Relaxed point defects in AgVOF4 (P21/c)

Each is one defect in a periodic cell, named by the atoms that it adds and removes. Nearby atoms may have rearranged, and its site needn't be the most stable one. Unless it was free, the lattice is the bulk crystal's, which may come from another functional.

One F vacancy (Ag16F63O16V16, charge +1), loosely relaxed in r2SCAN:
111
Lattice="-10.8784 0 -0.0795 -5.4392 9.8249 -0.0398 2.1362 0 -13.6452" pbc="T T T"
F -1.384 1.37 -12.88
F -6.79 6.223 -12.882
F -12.191 6.296 -12.922
F -6.723 1.355 -12.833
O -13.446 8.82 -12.758
O -8.047 8.8 -12.783
O -8.04 3.867 -12.671
O -2.543 3.912 -12.706
Ag -4.406 2.328 -12.579
Ag -9.884 7.193 -12.561
Ag -9.94 2.266 -12.516
Ag -4.476 7.224 -12.515
F -10.925 4.382 -11.962
F -5.533 9.296 -11.996
F -5.515 4.303 -11.908
F -10.939 9.237 -11.938
V -12.639 9.801 -11.759
V -7.25 9.805 -11.8
V -7.217 4.876 -11.713
V -1.757 4.918 -11.715
F -8.528 1.033 -11.093
F -3.132 1.033 -11.121
F -8.538 5.943 -11.1
F -3.097 5.965 -11.103
F -5.938 6.439 -10.465
F -0.475 1.599 -10.409
F -11.354 6.505 -10.441
F -6.011 1.503 -10.255
F -12.694 8.92 -10.156
F -7.262 8.938 -10.195
F -7.249 4.009 -10.1
F -1.795 4.057 -10.1
F -4.639 8.385 -9.558
F -10.02 3.477 -9.469
F -10.037 8.411 -9.466
F -4.597 3.424 -9.414
V -5.934 7.328 -8.872
V -0.477 2.428 -8.784
V -11.369 7.367 -8.84
V -5.93 2.434 -8.709
F -2.192 1.905 -8.595
F -7.635 6.795 -8.631
F -13.086 6.856 -8.629
F -7.633 1.909 -8.292
Ag -14.141 9.587 -8.183
Ag -8.658 9.655 -8.09
Ag -8.691 4.747 -8.032
Ag -3.221 4.74 -8.045
O -10.572 6.353 -7.866
O -5.088 6.357 -7.901
O 0.321 1.401 -7.82
F -6.35 8.718 -7.751
O -5.093 1.476 -7.716
F -11.778 3.797 -7.717
F -6.307 3.908 -7.681
F -11.78 8.766 -7.707
F -7.69 5.895 -6.065
F -13.222 5.996 -6.106
O -14.403 8.404 -6.054
F -2.425 1.09 -6.029
O -8.94 8.27 -5.996
Ag -0.189 0.096 -5.789
O -9.01 3.522 -5.842
O -3.581 3.509 -5.847
Ag -10.944 5.063 -5.777
Ag -5.384 5.076 -5.757
Ag -5.289 0.037 -5.741
F -6.567 2.659 -5.452
F -11.923 7.916 -5.178
F -1.069 2.964 -5.072
F -6.455 7.842 -5.143
F -9.165 1.122 -4.954
V -8.169 7.294 -4.965
V -13.65 7.41 -5.022
V -2.8 2.475 -4.88
V -8.187 2.577 -4.831
F -9.516 6.243 -4.373
F -4.161 1.446 -4.279
F -4.114 6.385 -4.309
F -7.006 0.99 -3.678
F -1.495 0.86 -3.57
F -12.37 5.782 -3.646
F -6.922 5.786 -3.596
F -8.262 8.215 -3.399
F -13.7 8.321 -3.442
F -2.816 3.314 -3.265
F -8.388 3.356 -3.281
F -11.138 8.902 -2.696
F -11.063 3.901 -2.589
F -5.718 3.873 -2.609
F -5.649 8.795 -2.585
V -1.574 -0.001 -1.953
V -7.04 0.105 -2.038
V -12.413 4.967 -2.012
F -8.75 0.705 -1.925
V -6.97 5.002 -1.938
F -3.289 0.532 -1.815
F -3.252 5.495 -1.791
F -8.658 5.595 -1.821
Ag -4.284 2.646 -1.197
Ag -9.805 7.592 -1.228
O -6.249 1.124 -1.067
Ag -4.301 7.555 -1.141
Ag -9.869 2.613 -1.013
O -11.641 6.009 -1.046
O -6.136 5.977 -0.962
O -0.816 1.01 -0.945
F -7.467 8.436 -0.894
F -12.934 8.597 -0.933
F -7.476 3.635 -0.848
F -1.975 3.601 -0.797

One O vacancy (Ag16F64O15V16, charge +2), loosely relaxed in r2SCAN:
111
Lattice="-10.8784 0 -0.0795 -5.4392 9.8249 -0.0398 2.1362 0 -13.6452" pbc="T T T"
F -6.842 1.267 -12.941
F -1.372 1.325 -12.912
F -12.225 6.218 -12.945
F -6.831 6.274 -12.866
O -2.569 3.82 -12.688
O -8.035 3.886 -12.672
O -13.476 8.72 -12.692
O -8.045 8.764 -12.742
Ag -9.915 2.249 -12.553
Ag -4.497 2.274 -12.464
Ag -9.892 7.14 -12.461
Ag -4.485 7.181 -12.476
F -10.929 4.338 -11.998
F -5.498 4.379 -11.964
F -5.507 9.277 -12.015
F -10.952 9.266 -11.942
V -12.673 9.769 -11.763
V -7.22 9.787 -11.801
V -1.77 4.847 -11.728
V -7.203 4.895 -11.726
F -8.544 1.013 -11.102
F -3.077 1.015 -11.084
F -3.095 5.891 -11.097
F -8.511 5.926 -11.014
F -5.944 1.617 -10.467
F -11.32 6.51 -10.487
F -0.413 1.605 -10.397
F -5.892 6.514 -10.426
F -7.17 8.959 -10.171
F -7.179 4.029 -10.113
F -1.742 4.03 -10.097
F -12.654 8.952 -10.129
F -9.965 3.514 -9.495
F -4.568 3.504 -9.531
F -4.515 8.442 -9.524
F -10.066 8.444 -9.447
V -5.883 2.469 -8.852
V -11.392 7.359 -8.88
V -0.413 2.462 -8.789
V -5.836 7.424 -8.85
F -13.085 6.781 -8.707
F -2.127 1.946 -8.579
F -7.564 6.983 -8.558
F -7.576 1.908 -8.536
Ag -8.652 4.948 -8.284
Ag -8.549 9.669 -8.199
Ag -3.201 4.717 -8.082
Ag -14.12 9.708 -8.072
O -5.031 1.453 -7.929
O -10.579 6.362 -7.892
O -5.039 6.413 -7.873
O 0.388 1.461 -7.802
F -11.714 3.843 -7.726
F -6.259 3.847 -7.71
F -11.878 8.703 -7.698
F -6.193 8.828 -7.715
F -2.427 1.132 -6.064
F -7.84 5.768 -6.104
F -2.51 6.208 -6.034
O -8.939 8.206 -6.037
Ag -10.569 9.741 -6.034
F -7.245 1.012 -5.905
O -3.621 3.605 -5.94
Ag -11.128 5.203 -5.832
Ag -5.381 5.275 -5.805
O -14.476 8.637 -5.84
Ag -0.18 0.133 -5.63
F -6.839 3.397 -5.287
F -6.489 7.675 -5.21
F -1.159 3.054 -5.096
F -11.965 8.002 -5.097
F -9.406 1.787 -4.986
V -2.879 2.537 -4.977
V -8.22 7.196 -4.998
V -13.701 7.544 -4.928
V -7.737 2.114 -4.589
F -4.299 1.488 -4.496
F -9.601 6.191 -4.406
F -4.157 6.539 -4.192
F -12.435 5.812 -3.652
F -1.439 0.783 -3.628
F -6.994 5.682 -3.559
F -6.785 1.096 -3.481
F -8.283 8.128 -3.442
F -8.306 3.172 -3.276
F -2.94 3.251 -3.322
F -13.638 8.395 -3.286
F -5.751 3.757 -2.564
F -11.097 3.93 -2.64
F -5.648 8.734 -2.577
F -11.19 8.86 -2.533
F -8.708 0.692 -1.979
V -12.434 4.976 -2.024
V -7.01 9.802 -2.024
F -3.28 0.546 -1.915
V -7.061 4.853 -1.93
F -8.769 5.39 -1.806
F -3.285 5.455 -1.796
V -12.565 9.704 -1.789
Ag -9.756 7.494 -1.214
Ag -9.926 2.647 -1.057
Ag -4.289 2.612 -1.148
Ag -4.513 7.379 -1.078
O -0.812 0.993 -0.985
O -11.667 6.014 -1.047
O -6.281 5.846 -0.927
F -7.499 8.429 -0.923
O -6.352 0.894 -0.772
F -7.527 3.464 -0.837
F -1.967 3.58 -0.843
F -13.092 8.401 -0.726

One O vacancy (Ag16F64O15V16, charge +1, atomic moments summing to 1 μB), loosely relaxed in r2SCAN:
111
Lattice="-10.8784 0 -0.0795 -5.4392 9.8249 -0.0398 2.1362 0 -13.6452" pbc="T T T"
F -12.229 6.224 -12.955
F -6.851 1.29 -12.936
F -1.367 1.334 -12.913
F -6.83 6.287 -12.869
O -2.568 3.829 -12.681
O -8.022 3.89 -12.679
O -13.475 8.733 -12.706
O -8.038 8.776 -12.728
Ag -9.892 2.261 -12.58
Ag -4.5 2.285 -12.456
Ag -9.901 7.165 -12.5
Ag -4.485 7.167 -12.514
F -10.931 4.34 -12
F -10.95 9.282 -11.973
F -5.503 9.278 -12.007
F -5.499 4.407 -11.935
V -12.674 9.78 -11.771
V -7.212 9.804 -11.794
V -7.211 4.909 -11.727
V -1.769 4.859 -11.727
F -8.554 1.014 -11.111
F -3.077 1.031 -11.087
F -3.099 5.906 -11.105
F -8.533 5.941 -11.047
F -5.946 1.623 -10.475
F -11.326 6.506 -10.517
F -0.421 1.62 -10.417
F -5.886 6.556 -10.434
F -7.172 8.988 -10.156
F -1.752 4.044 -10.094
F -7.199 4.055 -10.11
F -12.643 8.957 -10.146
F -9.967 3.514 -9.496
F -4.57 3.497 -9.524
F -10.041 8.409 -9.487
F -4.514 8.472 -9.487
V -11.373 7.341 -8.894
V -5.893 2.465 -8.848
V -0.424 2.464 -8.798
V -5.844 7.448 -8.844
F -13.069 6.766 -8.723
F -7.591 1.914 -8.569
F -2.136 1.94 -8.59
F -7.572 6.98 -8.58
Ag -8.64 4.912 -8.243
Ag -8.577 9.652 -8.167
Ag -3.217 4.718 -8.072
Ag -14.097 9.717 -7.993
O -5.045 1.44 -7.933
O -10.563 6.331 -7.918
O -5.051 6.425 -7.878
O 0.375 1.455 -7.822
F -11.715 3.837 -7.727
F -6.266 3.844 -7.712
F -11.829 8.678 -7.726
F -6.231 8.834 -7.702
F -2.405 1.139 -6.05
F -7.862 5.773 -6.099
F -2.514 6.143 -6.044
O -8.954 8.216 -6.02
Ag -10.608 9.777 -5.972
F -7.356 0.942 -5.927
O -3.62 3.581 -5.938
O -14.494 8.565 -5.862
Ag -11.102 5.207 -5.828
Ag -5.394 5.253 -5.802
Ag -0.152 0.133 -5.62
F -6.707 3.322 -5.216
F -6.496 7.68 -5.218
F -1.141 3.074 -5.098
F -11.97 7.937 -5.14
V -2.858 2.542 -4.962
V -8.223 7.208 -4.987
F -9.492 1.865 -4.897
V -13.705 7.493 -4.938
V -7.788 2.129 -4.576
F -4.228 1.49 -4.408
F -9.613 6.217 -4.384
F -4.162 6.487 -4.198
F -1.43 0.802 -3.618
F -7.023 5.702 -3.564
F -12.449 5.807 -3.643
F -6.811 0.989 -3.483
F -8.273 8.155 -3.437
F -2.897 3.308 -3.318
F -13.644 8.366 -3.318
F -8.249 3.256 -3.171
F -5.731 3.771 -2.559
F -11.124 3.915 -2.641
F -5.648 8.739 -2.588
F -11.157 8.804 -2.54
F -8.709 0.654 -1.955
V -7.083 4.831 -1.956
V -12.465 4.952 -2.027
V -7.001 9.81 -2.022
F -3.266 0.56 -1.898
V -12.518 9.736 -1.851
F -8.787 5.391 -1.775
F -3.312 5.446 -1.787
Ag -4.322 2.598 -1.158
Ag -9.768 7.483 -1.2
Ag -9.855 2.654 -1.134
Ag -4.493 7.394 -1.098
O -0.79 0.997 -0.987
O -6.294 5.846 -0.973
O -11.697 5.98 -1.041
F -7.492 8.44 -0.918
O -6.309 0.916 -0.817
F -7.494 3.49 -0.771
F -2.002 3.559 -0.835
F -13.066 8.427 -0.782

One Ag vacancy (Ag15F64O16V16, charge -1), loosely relaxed in r2SCAN:
111
Lattice="-10.8784 0 -0.0795 -5.4392 9.8249 -0.0398 2.1362 0 -13.6452" pbc="T T T"
F -12.179 6.283 -12.964
F -6.744 1.389 -12.903
F -1.294 1.397 -12.864
F -6.739 6.301 -12.904
O -13.394 8.816 -12.807
O -7.963 8.839 -12.754
O -7.963 3.919 -12.743
O -2.533 3.91 -12.719
Ag -9.846 2.3 -12.57
Ag -9.868 7.236 -12.565
Ag -4.443 2.305 -12.537
Ag -4.423 7.236 -12.54
F -10.904 4.367 -12.002
F -5.461 4.386 -11.953
F -10.873 9.337 -12.045
F -5.46 9.311 -11.965
V -7.17 4.928 -11.758
V -12.604 9.812 -11.805
V -1.732 0.02 -11.727
V -1.735 4.918 -11.737
F -8.494 1.046 -11.174
F -8.514 5.981 -11.166
F -3.068 1.077 -11.128
F -3.075 5.972 -11.14
F -11.326 6.48 -10.518
F -5.897 1.58 -10.432
F -0.477 1.583 -10.38
F -5.899 6.474 -10.441
F -12.584 8.909 -10.259
F -7.228 4.059 -10.161
F -7.221 8.975 -10.174
F -1.79 4.051 -10.138
F -10.053 3.493 -9.458
F -10.002 8.358 -9.529
F -4.615 8.404 -9.479
F -4.634 3.488 -9.437
V -11.354 7.331 -8.876
V -5.959 2.412 -8.801
V -0.528 2.458 -8.769
V -5.882 7.374 -8.83
F -13.038 6.741 -8.718
F -7.606 6.815 -8.665
F -7.642 1.927 -8.633
F -2.25 1.924 -8.613
Ag -8.658 4.752 -8.057
Ag -8.698 9.644 -8.06
Ag -3.289 4.748 -8.006
O -10.54 6.306 -7.919
O -5.14 1.41 -7.829
O -5.095 6.363 -7.838
O 0.219 1.479 -7.747
F -6.35 3.818 -7.672
F -0.983 3.852 -7.66
F -11.725 8.666 -7.736
F -6.387 8.722 -7.697
F -7.8 6.033 -6.081
F -7.822 1.133 -6.041
F -2.351 1.081 -6.04
F -2.397 6.017 -6.028
O -9.052 3.518 -5.926
O -3.604 3.454 -5.893
O -14.521 8.394 -5.858
O -9.053 8.408 -5.931
Ag 0.094 0.142 -5.824
Ag -5.553 0.161 -5.778
Ag -10.943 5.091 -5.804
Ag -5.469 5.083 -5.754
F -1.107 3.02 -5.077
F -6.55 3.053 -5.092
F -11.989 7.92 -5.133
F -6.546 7.961 -5.117
V -8.263 2.494 -4.953
V -8.249 7.403 -4.956
V -2.807 2.441 -4.917
V -13.698 7.368 -4.943
F -4.153 1.388 -4.32
F -9.605 1.463 -4.316
F -9.582 6.341 -4.346
F -4.147 6.296 -4.248
F -6.964 0.848 -3.587
F -1.529 0.86 -3.56
F -12.389 5.744 -3.632
F -6.968 5.782 -3.605
F -8.277 3.332 -3.313
F -2.856 3.287 -3.292
F -13.707 8.195 -3.305
F -8.291 8.238 -3.329
F -11.1 3.839 -2.624
F -5.663 3.87 -2.596
F -11.095 8.769 -2.625
F -5.667 8.769 -2.594
V -1.566 0.003 -1.96
V -12.438 4.894 -2.023
V -7.01 4.917 -2.002
V -12.442 9.816 -2.024
F -8.717 0.52 -1.802
F -3.28 0.538 -1.771
F -3.273 5.425 -1.769
F -8.724 5.453 -1.815
Ag -9.752 2.596 -1.195
Ag -4.332 2.605 -1.165
Ag -9.765 7.519 -1.193
Ag -4.319 7.511 -1.172
O -6.215 1.008 -1.004
O -0.774 1.01 -0.974
O -11.652 5.906 -1.039
O -6.223 5.93 -1.018
F -7.437 3.546 -0.858
F -12.864 8.439 -0.887
F -7.443 8.453 -0.863
F -1.999 3.517 -0.816

One interstitial F atom (Ag16F65O16V16, charge +1), loosely relaxed in r2SCAN:
113
Lattice="-10.8784 0 -0.0795 -5.4392 9.8249 -0.0398 2.1362 0 -13.6452" pbc="T T T"
Ag -10.231 2.561 -13.265
O -7.833 4.012 -12.909
F -12.104 6.193 -12.903
F -6.621 6.369 -12.87
F -1.549 1.353 -12.819
O -8.058 8.749 -12.685
O -13.497 8.839 -12.705
F -6.862 1.393 -12.609
O -2.561 3.888 -12.636
Ag -9.856 7.172 -12.563
Ag -4.469 2.23 -12.376
Ag -4.405 7.283 -12.418
F -10.846 4.163 -12.063
F -10.903 9.298 -12.139
F -5.356 4.398 -12.022
F -5.557 9.291 -11.989
F -9.285 1.667 -11.897
V -7.076 4.919 -11.811
V -1.722 4.862 -11.672
V -12.599 9.717 -11.685
V -7.259 9.756 -11.703
F -8.427 5.931 -11.184
F -3.014 5.929 -11.057
F -3.166 0.912 -10.953
F -11.173 6.164 -10.451
F -8.301 0.484 -10.366
F -5.813 6.401 -10.401
F -12.309 8.435 -10.377
F -5.856 1.42 -10.251
F -0.61 1.439 -10.303
F -7.132 3.941 -10.279
F -1.715 3.947 -10.117
F -7.208 8.825 -10.138
F -9.849 8.198 -9.591
F -10.004 3.345 -9.502
F -4.514 3.422 -9.503
F -4.57 8.349 -9.455
V -11.215 7.22 -8.928
V -0.457 2.347 -8.753
V -5.873 7.287 -8.788
V -5.836 2.453 -8.749
F -12.918 6.67 -8.664
F -7.548 6.654 -8.624
F -2.196 1.922 -8.456
F -7.562 2.043 -8.442
Ag -13.93 9.604 -8.226
Ag -8.624 4.614 -8.078
Ag -8.677 9.633 -8.112
Ag -3.171 4.694 -8.02
O -10.419 6.284 -7.871
F -11.639 8.675 -7.875
O 0.345 1.335 -7.778
O -5.021 6.339 -7.798
O -5.044 1.49 -7.721
F -11.693 3.779 -7.732
F -6.195 3.926 -7.721
F -6.362 8.653 -7.685
O -14.453 8.496 -6.192
F -13.213 6.083 -6.097
F -7.759 1.066 -5.985
F -2.392 1.112 -5.974
O -3.576 3.525 -5.99
F -7.8 6.065 -6.041
O -9.016 3.46 -5.947
O -9.033 8.446 -5.943
Ag -10.857 5.104 -5.827
Ag -5.415 0.218 -5.728
Ag -0.056 0.209 -5.717
Ag -5.484 5.101 -5.682
F -11.978 8.045 -5.23
F -6.532 3.036 -5.101
F -1.081 3.054 -5.087
V -13.699 7.536 -5.125
F -6.539 8.01 -5.081
V -2.808 2.555 -4.952
V -8.239 2.474 -4.93
V -8.247 7.448 -4.944
F -4.158 6.513 -4.396
F -9.586 1.439 -4.309
F -4.16 1.583 -4.251
F -9.584 6.41 -4.31
F -12.21 5.824 -3.661
F -6.995 5.875 -3.577
F -6.962 0.939 -3.455
F -1.605 0.942 -3.497
F -13.757 8.419 -3.525
F -2.855 3.565 -3.417
F -8.295 3.365 -3.326
F -8.295 8.335 -3.325
F -5.602 4.014 -2.679
F -11.169 8.725 -2.58
F -5.737 8.869 -2.522
F -11.346 3.647 -2.425
V -12.562 4.951 -2.158
V -6.963 4.993 -1.995
V -12.527 9.768 -1.987
V -1.686 0.04 -1.936
F -3.326 5.638 -1.922
F -3.391 0.576 -1.769
F -8.793 0.514 -1.708
F -8.7 5.405 -1.744
Ag -4.694 2.473 -1.21
Ag -9.563 2.67 -1.152
Ag -9.836 7.439 -1.162
Ag -4.419 7.571 -1.09
O -11.759 5.798 -1.04
O -6.196 6.016 -1.007
F -13.02 8.311 -0.977
O -6.317 0.869 -0.863
O -0.922 1.094 -0.914
F -7.238 3.538 -0.902
F -2.558 3.555 -0.944
F -7.556 8.492 -0.866

One interstitial F atom (Ag16F65O16V16, charge -1), relaxed in r2SCAN:
113
Lattice="-10.8784 0 -0.0795 -5.4392 9.8249 -0.0398 2.1362 0 -13.6452" pbc="T T T"
F -1.207 1.353 -12.935
Ag -4.36 2.535 -12.933
F -12.205 6.295 -12.86
F -6.654 1.403 -12.833
F -6.817 6.247 -12.78
O -7.972 8.843 -12.805
O -13.36 8.879 -12.765
O -2.391 3.823 -12.66
O -8.059 3.865 -12.701
Ag -9.833 7.189 -12.559
Ag -9.862 2.306 -12.548
Ag -4.349 7.307 -12.413
F -10.842 4.42 -11.918
F -10.872 9.244 -11.922
F -5.498 9.268 -11.916
V -1.774 0.045 -11.764
F -5.588 4.216 -11.819
V -7.117 0.038 -11.716
V -7.253 4.858 -11.71
V -1.698 4.89 -11.673
F -3.116 1.161 -11.328
F -8.482 1.069 -11.115
F -8.589 5.903 -11.054
F -3.096 5.851 -11.05
F -0.542 1.56 -10.44
F -5.92 6.441 -10.359
F -11.386 6.488 -10.426
F -5.93 1.528 -10.339
F -12.662 8.944 -10.167
F -7.338 9.028 -10.197
F -7.315 4.014 -10.071
F -1.734 4.003 -10.067
F -10.09 3.412 -9.476
F -4.638 3.48 -9.359
F -10.074 8.384 -9.424
F -4.66 8.373 -9.387
V -5.97 2.421 -8.756
V -0.587 2.398 -8.804
V -11.43 7.348 -8.82
V -5.989 7.31 -8.77
F -2.299 1.843 -8.657
F -7.685 1.895 -8.577
F -13.144 6.812 -8.645
F -7.711 6.818 -8.633
Ag -8.751 4.702 -8.099
Ag -14.213 9.641 -8.041
Ag -8.776 9.635 -7.961
Ag -3.322 4.749 -7.914
O -5.179 1.421 -7.762
O 0.19 1.357 -7.846
O -10.642 6.328 -7.846
O -5.216 6.321 -7.758
F -11.848 8.725 -7.698
F -6.46 8.712 -7.676
F -1.002 3.743 -7.639
F -6.399 3.803 -7.631
F -7.805 0.939 -6.121
O -9.155 3.295 -6.083
F -13.198 5.922 -6.09
F -8.056 5.899 -6.126
F -2.466 1.129 -6.031
O -14.508 8.254 -5.966
O -3.708 3.488 -5.826
Ag -10.889 5.007 -5.803
O -9.027 8.34 -5.845
Ag -5.488 0.118 -5.673
Ag -5.664 9.775 -5.713
Ag -5.628 5.006 -5.591
F -11.981 7.882 -5.186
F -6.673 2.905 -5.118
F -1.185 3.066 -5.078
F -6.545 7.599 -5.141
V -8.378 2.329 -5.041
V -13.677 7.301 -4.962
V -2.878 2.491 -4.857
V -8.309 7.241 -4.897
F -9.671 1.159 -4.515
F -4.092 6.213 -4.276
F -9.712 6.317 -4.265
F -4.207 1.43 -4.224
F -7.257 5.371 -3.776
F -6.998 0.795 -3.642
F -1.641 0.999 -3.614
F -12.397 5.853 -3.603
F -8.629 3.114 -3.474
F -13.723 8.219 -3.381
F -2.898 3.361 -3.254
F -8.193 8.136 -3.319
F -5.544 9.112 -2.822
F -11.109 3.938 -2.658
F -11.082 8.729 -2.695
F -5.483 4.064 -2.504
O -5.833 6.605 -2.123
V -12.401 9.798 -2.069
V -1.439 0.156 -1.994
V -12.378 5.016 -1.98
V -6.73 5.273 -1.95
F -8.664 0.505 -1.759
F -3.2 0.501 -1.761
F -3.185 5.575 -1.684
F -8.431 5.859 -1.694
Ag -4.247 2.621 -1.219
Ag -9.653 2.695 -1.233
F -7.504 3.536 -1.18
O -6.12 0.986 -1.097
O -0.675 1.233 -1.063
Ag -9.618 7.73 -1.138
Ag -4.253 7.739 -1.08
O -11.531 5.994 -1.015
F -12.803 8.445 -0.888
F -7.114 8.609 -0.874
F -1.944 3.637 -0.784
F -6.372 5.392 -0.123

One interstitial Ag atom (Ag17F64O16V16, charge +1), relaxed in r2SCAN:
113
Lattice="-10.8784 0 -0.0795 -5.4392 9.8249 -0.0398 2.1362 0 -13.6452" pbc="T T T"
Ag -4.495 6.691 -13.025
F -6.414 1.498 -12.927
O -7.935 3.823 -12.859
O -2.308 3.905 -12.871
F -11.952 6.282 -12.89
F -6.822 6.281 -12.875
O -13.006 8.902 -12.862
O -7.841 8.859 -12.865
F -1.112 1.362 -12.837
Ag -9.752 2.207 -12.652
Ag -9.671 7.263 -12.68
Ag -4.171 2.464 -12.604
F -5.457 4.447 -11.973
F -10.568 9.38 -11.96
F -10.759 4.27 -11.938
F -5.366 9.216 -11.897
V -6.825 0.123 -11.831
V -7.222 4.829 -11.819
V -1.567 4.85 -11.785
V -7.092 9.805 -11.794
F -8.304 1.027 -11.267
F -3.043 5.86 -11.297
F -2.981 1.074 -11.215
F -8.572 5.847 -11.217
Ag -3.617 8.075 -10.851
F -5.822 1.585 -10.386
F -11.41 6.396 -10.378
F -0.468 1.459 -10.298
F -5.795 6.61 -10.286
F -12.387 8.989 -10.268
F -7.235 3.938 -10.249
F -1.804 3.951 -10.229
F -7.294 8.862 -10.249
F -10.134 3.421 -9.391
F -10.024 8.278 -9.361
F -4.706 3.586 -9.34
F -4.932 8.64 -9.037
V -6.055 2.499 -8.798
F -7.859 6.611 -8.776
F -13.276 6.973 -8.807
V -11.474 7.362 -8.827
F -7.734 1.852 -8.724
F -2.347 1.874 -8.656
V -0.629 2.393 -8.734
V -6.255 7.375 -8.69
Ag -3.373 4.834 -7.959
Ag -8.955 4.691 -7.895
Ag -14.203 9.71 -7.887
Ag -9.023 9.815 -7.949
O -10.834 6.335 -7.76
O 0.105 1.424 -7.668
O -5.29 1.545 -7.738
F -1.117 3.813 -7.683
F -6.609 3.866 -7.722
O -5.441 6.444 -7.653
F -11.903 8.774 -7.741
F -6.945 8.685 -7.632
F -7.914 1.13 -6.066
F -8.057 6.094 -6.142
F -2.566 6.062 -6.077
F -2.528 1.124 -6.018
O -9.172 3.5 -5.817
O -3.711 3.52 -5.791
Ag -5.569 5.088 -5.764
O -14.646 8.438 -5.837
O -9.215 8.468 -5.756
Ag -0.189 0.162 -5.661
Ag -11.062 5.097 -5.725
Ag -5.578 0.186 -5.644
F -6.634 3.023 -5.161
F -12.102 7.91 -5.207
F -1.175 2.99 -5.109
F -6.658 7.899 -5.135
V -8.33 2.474 -4.896
V -2.889 2.489 -4.86
V -13.805 7.39 -4.935
V -8.372 7.392 -4.9
F -9.63 1.413 -4.247
F -4.192 1.452 -4.171
F -9.669 6.337 -4.225
F -4.214 6.315 -4.203
F -7.026 5.634 -3.808
F -7.003 0.873 -3.663
F -12.449 5.749 -3.713
F -1.534 0.809 -3.591
F -8.269 3.301 -3.255
F -13.717 8.202 -3.303
F -2.803 3.313 -3.228
F -8.247 8.156 -3.237
F -5.629 3.74 -2.798
F -11.042 3.891 -2.755
F -11.06 8.82 -2.775
F -5.602 8.744 -2.654
V -6.905 4.842 -2.173
V -12.36 4.924 -2.081
V -6.916 0.035 -2.04
V -6.916 9.794 -2.014
F -8.626 0.544 -1.771
F -8.563 5.468 -1.802
F -3.188 0.477 -1.721
F -3.183 5.451 -1.725
O -5.984 5.897 -1.352
Ag -9.697 2.622 -1.27
Ag -9.71 7.536 -1.298
Ag -4.203 2.593 -1.242
O -11.527 5.96 -1.16
O -6.078 1.061 -1.12
Ag -4.187 7.567 -1.137
O -0.656 1 -1.036
F -12.71 3.562 -0.911
F -7.255 3.582 -0.884
F -12.706 8.497 -0.905
F -7.294 8.431 -0.831

One interstitial V atom (Ag16F64O16V17, charge +5), loosely relaxed in r2SCAN:
113
Lattice="-10.8784 0 -0.0795 -5.4392 9.8249 -0.0398 2.1362 0 -13.6452" pbc="T T T"
O -13.343 9.098 -13.134
V 1.456 0.054 -13.045
Ag -4.228 2.504 -12.964
F -0.434 1.017 -12.9
F -6.352 1.381 -12.909
F -6.962 6.146 -12.807
O -7.546 8.833 -12.849
O -8.004 3.704 -12.736
O -2.654 4.065 -12.634
F -1.809 6.589 -12.574
Ag -4.577 6.593 -12.494
Ag -9.889 6.933 -12.515
Ag -10.045 2.895 -12.369
F -11.048 4.828 -12.151
F -5.512 4.278 -11.979
F -10.803 8.978 -12.048
F -5.015 8.981 -11.783
V -1.529 0.001 -11.69
V -6.762 0.127 -11.708
F -8.596 1.062 -11.715
V -7.247 4.712 -11.716
F -2.866 1.132 -11.564
V -1.922 5.044 -11.587
F -8.616 5.643 -11.003
F -3.255 5.799 -10.66
F -5.95 1.22 -10.495
F -0.432 1.393 -10.491
F -12.904 8.98 -10.471
F -5.957 6.336 -10.373
F -11.414 6.494 -10.323
F -7.158 8.894 -10.261
F -7.189 3.758 -10.164
F -1.661 3.925 -10.186
F -10.049 3.322 -9.659
F -4.691 3.238 -9.52
F -10.068 8.392 -9.41
F -4.61 8.228 -9.328
F -7.654 1.656 -8.798
F -2.196 1.724 -8.763
V -0.519 2.357 -8.831
V -6.035 2.409 -8.71
F -7.7 6.731 -8.654
V -5.963 7.193 -8.746
V -11.366 7.335 -8.707
F -13.091 6.877 -8.526
Ag -8.858 4.751 -8.141
Ag -3.269 4.758 -8.119
Ag -14.201 9.53 -7.965
O 0.293 1.361 -7.857
Ag -8.741 9.622 -7.891
O -5.223 1.42 -7.729
F -6.5 3.738 -7.65
F -0.926 3.717 -7.741
O -5.209 6.171 -7.744
O -10.579 6.354 -7.693
F -6.433 8.605 -7.679
F -11.826 8.802 -7.73
F -2.337 1.232 -6.064
F -7.938 1.271 -6.146
O -3.717 3.559 -6.091
F -7.903 6.165 -6.079
O -9.171 3.67 -6.009
F -2.456 5.988 -5.927
O -14.467 8.43 -5.88
Ag 0.02 0.213 -5.823
O -8.989 8.566 -5.777
Ag -5.573 0.207 -5.668
Ag -5.48 5.147 -5.583
Ag -10.93 5.28 -5.566
F -1.183 3.239 -5.151
F -11.951 7.873 -5.162
V -2.863 2.652 -5.065
F -6.653 3.144 -5.131
V -8.374 2.648 -5.038
F -6.502 8.076 -5.019
V -13.679 7.397 -4.919
V -8.185 7.466 -4.912
F -9.657 1.568 -4.355
F -4.088 1.54 -4.296
F -4.155 6.435 -4.134
F -9.539 6.645 -4.107
F -6.943 0.835 -3.675
F -1.312 0.993 -3.571
F -7.043 5.959 -3.621
F -12.399 5.828 -3.497
F -8.419 3.509 -3.415
F -2.955 3.538 -3.44
F -13.598 8.279 -3.293
F -8.025 8.458 -3.084
F -5.818 3.977 -2.681
F -10.952 8.805 -2.725
F -11.263 3.747 -2.609
F -5.573 8.708 -2.594
V -6.949 9.762 -2.258
V -12.32 9.811 -2.128
V -12.567 4.841 -1.987
V -7.146 5.022 -2.048
F -8.604 0.473 -1.753
Ag -4.377 2.453 -1.792
F -8.832 5.599 -1.838
F -3.088 0.563 -1.696
F -3.362 5.474 -1.656
Ag -9.752 2.48 -1.489
O -6.068 1.062 -1.165
Ag -10.046 7.425 -1.055
Ag -4.069 7.614 -1.139
F -7.649 3.6 -0.978
O -6.345 5.964 -1.006
O -0.554 0.927 -0.945
F -2.242 3.386 -0.891
O -11.745 5.715 -0.899
F -12.61 8.448 -0.901
F -7.059 8.639 -0.555
